Relaxed crystal structures

SiC (R3m), relaxed in r2SCAN:
{"group": "R3m", "cell": {"a": 3.079, "c": 52.864}, "sites": [["Si", "3a", 0, 0, 0], ["Si", "3a", 0, 0, 0.1428], ["Si", "3a", 0, 0, 0.2381], ["Si", "3a", 0, 0, 0.4286], ["Si", "3a", 0, 0, 0.619], ["Si", "3a", 0, 0, 0.7143], ["Si", "3a", 0, 0, 0.8571], ["C", "3a", 0, 0, 0.0358], ["C", "3a", 0, 0, 0.1785], ["C", "3a", 0, 0, 0.2738], ["C", "3a", 0, 0, 0.4643], ["C", "3a", 0, 0, 0.6547], ["C", "3a", 0, 0, 0.75], ["C", "3a", 0, 0, 0.8929]]}
